Relaxed structures: P212121 GeF2(011) on R-3c GaBO3(10-11)

1 cell of GeF2(011) on 2 of GaBO3(10-11), with [100] along [1-210]; the film is strained by +3.7% and +3.7% in the plane and −1.8% along its normal. The learned potential PET-MAD placed the film on the substrate, for up to three pairs of terminations. DFT then relaxed up to 6 Å on each side of the interface, with the rest of the substrate held and the rest of the film rigid, and the same atoms of each slab alone.

The interface (18 B, 40 F, 18 Ga, 20 Ge and 54 O atoms), relaxed in r2SCAN+rVV10:
150
Lattice="4.5717 0 0 0 9.7914 0 0 0 51.84" pbc="T T F"
O 2.99 3.424 6.723
O 0.84 0.982 7.146
Ga 4.534 2.602 7.246
O 3.332 9.538 7.587
B 0.04 0.026 7.848
B 2.361 4.017 7.77
O 0.968 4.112 7.753
O 1.503 6.586 8.62
Ga 2.28 0.593 8.853
O 3.749 1.945 8.853
O 3.03 4.423 8.923
Ga 0.042 5.532 8.967
O 0.716 9.318 8.971
B 2.199 7 9.691
O 3.595 7.067 9.669
O 1.344 2.194 9.798
B 4.551 2.178 9.921
O 0.691 4.735 10.592
O 2.991 9.693 10.558
Ga 4.563 8.487 10.671
Ga 2.292 3.618 10.771
O 1.575 7.346 10.908
O 3.888 2.499 11.066
O 0.914 0.218 11.684
B 2.287 0.205 11.715
B 0.003 5.096 11.733
O 3.2 5.128 11.669
O 1.597 2.863 12.476
O 3.883 7.759 12.476
Ga 0 1.694 12.671
Ga 2.286 6.59 12.671
O 2.975 0.525 12.867
O 0.689 5.42 12.867
B 2.286 3.185 13.625
O 3.664 3.185 13.625
B 0 8.08 13.625
O 1.378 8.08 13.625
O 0.689 0.949 14.382
O 2.975 5.844 14.382
Ga 0 4.675 14.578
Ga 2.286 9.571 14.578
O 1.597 3.506 14.774
O 3.883 8.402 14.774
B 0 1.27 15.531
O 3.194 1.27 15.531
O 0.908 6.166 15.531
B 2.286 6.166 15.531
O 3.883 3.93 16.288
O 1.597 8.826 16.288
Ga 2.286 2.761 16.484
Ga 0 7.657 16.484
O 0.689 1.592 16.68
O 2.975 6.488 16.68
B 0 4.252 17.437
O 1.378 4.252 17.437
B 2.286 9.148 17.437
O 3.664 9.148 17.437
O 2.975 2.016 18.195
O 0.689 6.912 18.195
Ga 0 0.847 18.39
Ga 2.286 5.743 18.39
O 3.883 4.574 18.586
O 1.597 9.469 18.586
B 2.284 2.347 19.323
B 0.002 7.244 19.345
O 0.911 2.32 19.353
O 3.198 7.235 19.366
O 1.592 4.955 20.019
O 3.874 0.111 20.147
Ga 0.008 3.815 20.288
Ga 2.283 8.763 20.36
O 2.976 2.701 20.458
O 0.704 7.558 20.497
B 2.259 5.269 21.168
O 3.634 5.275 21.257
O 1.335 0.39 21.38
B 4.512 0.449 21.354
O 0.731 3.037 22.04
O 3.003 7.95 22.038
Ga 2.35 1.927 22.102
Ga 4.56 6.818 22.176
O 1.494 5.539 22.26
O 3.822 0.844 22.44
B 0.058 3.446 23.194
O 3.239 3.367 23.201
B 2.351 7.446 23.153
O 1.063 7.754 23.455
O 3.185 6.516 23.832
Ga 2.293 4.832 23.949
O 0.69 3.966 24.265
Ge 1.575 1.162 24.98
F 4.428 1.209 25.546
F 1.774 9.209 25.641
F 2.879 4.505 25.728
Ge 0.05 7.953 25.751
F 1.144 6.44 25.939
F 2.109 1.763 26.76
Ge 1.937 5.027 27.309
F 3.209 6.268 27.593
F 0.338 8.352 27.683
Ge 3.694 1.61 27.98
F 3.7 3.411 28.01
Ge 1.716 8.359 29.187
F 2.36 1.708 29.473
F 0.973 6.658 29.59
F 0.951 4.03 30.182
Ge 4.118 5.223 30.302
F 0.496 9.209 30.318
Ge 1.838 2.128 31.287
F 2.793 7.944 31.26
F 3.253 3.267 31.551
F 3.196 0.623 32
F 0.207 5.711 31.995
Ge 4.053 8.756 32.349
Ge 1.751 5.526 33.459
F 0.948 3.85 33.835
F 2.5 8.588 33.808
F 0.938 1.236 34.262
Ge 4.118 2.377 34.511
F 0.496 6.363 34.527
F 2.793 5.098 35.469
Ge 1.838 9.074 35.497
F 3.253 0.421 35.76
F 0.207 2.865 36.204
F 3.196 7.569 36.209
Ge 4.053 5.91 36.558
Ge 1.751 2.68 37.668
F 0.948 1.004 38.044
F 2.5 5.742 38.017
F 0.938 8.181 38.471
F 0.496 3.517 38.736
Ge 4.118 9.322 38.721
F 2.793 2.252 39.678
Ge 1.838 6.228 39.706
F 3.253 7.366 39.97
F 3.198 4.732 40.437
F 0.207 9.782 40.435
Ge 4.005 3.075 40.782
Ge 1.838 9.543 41.842
F 1.127 7.912 42.161
F 2.445 2.905 42.309
F 0.969 5.048 42.806
F 0.585 0.564 43.099
Ge 4.09 6.345 43.163
F 2.966 9.045 43.841
Ge 1.755 3.542 43.931
F 3.253 4.633 44.155
F 3.313 1.697 44.691
F 0.297 6.784 44.683
Ge 4.242 0.142 44.83

The strained slab of P212121 GeF2(011) alone (40 F and 20 Ge atoms), relaxed in r2SCAN+rVV10:
60
Lattice="4.5717 0 0 0 9.7914 0 0 0 33.6" pbc="T T F"
Ge 2.067 1.618 7.006
F 1.158 0.058 7.172
F 2.679 4.747 7.165
F 1.091 6.928 7.679
Ge 4.165 8.007 7.902
F 0.773 2.501 7.994
F 2.974 1.21 8.746
Ge 1.93 5.206 8.694
F 3.382 6.498 9.02
F 0.269 8.634 9.528
F 3.545 3.658 9.657
Ge 4.258 2.018 9.959
Ge 1.843 8.495 11.043
F 2.629 1.797 11.385
F 1.064 6.825 11.407
F 1.039 4.16 11.881
Ge 4.238 5.352 12.098
F 0.616 9.338 12.114
Ge 1.958 2.257 13.084
F 2.913 8.073 13.056
F 3.373 3.396 13.347
F 3.316 0.752 13.796
F 0.327 5.84 13.791
Ge 4.173 8.885 14.145
Ge 1.871 5.655 15.255
F 1.068 3.979 15.631
F 2.62 8.717 15.604
F 1.058 1.365 16.058
Ge 4.238 2.506 16.308
F 0.616 6.492 16.323
F 2.913 5.227 17.265
Ge 1.958 9.203 17.293
F 3.373 0.55 17.557
F 0.327 2.994 18
F 3.316 7.698 18.006
Ge 4.173 6.039 18.354
Ge 1.871 2.809 19.465
F 1.068 1.133 19.84
F 2.62 5.871 19.813
F 1.058 8.31 20.268
F 0.616 3.646 20.533
Ge 4.238 9.451 20.517
F 2.913 2.381 21.475
Ge 1.958 6.357 21.502
F 3.373 7.495 21.766
F 0.327 0.12 22.231
F 3.318 4.862 22.234
Ge 4.125 3.205 22.578
Ge 1.958 9.672 23.638
F 1.247 8.041 23.958
F 2.565 3.034 24.106
F 1.089 5.178 24.603
F 0.705 0.693 24.896
Ge 4.21 6.474 24.959
F 3.085 9.174 25.637
Ge 1.875 3.671 25.727
F 3.373 4.762 25.951
F 3.433 1.826 26.488
F 0.417 6.913 26.479
Ge 4.362 0.271 26.626
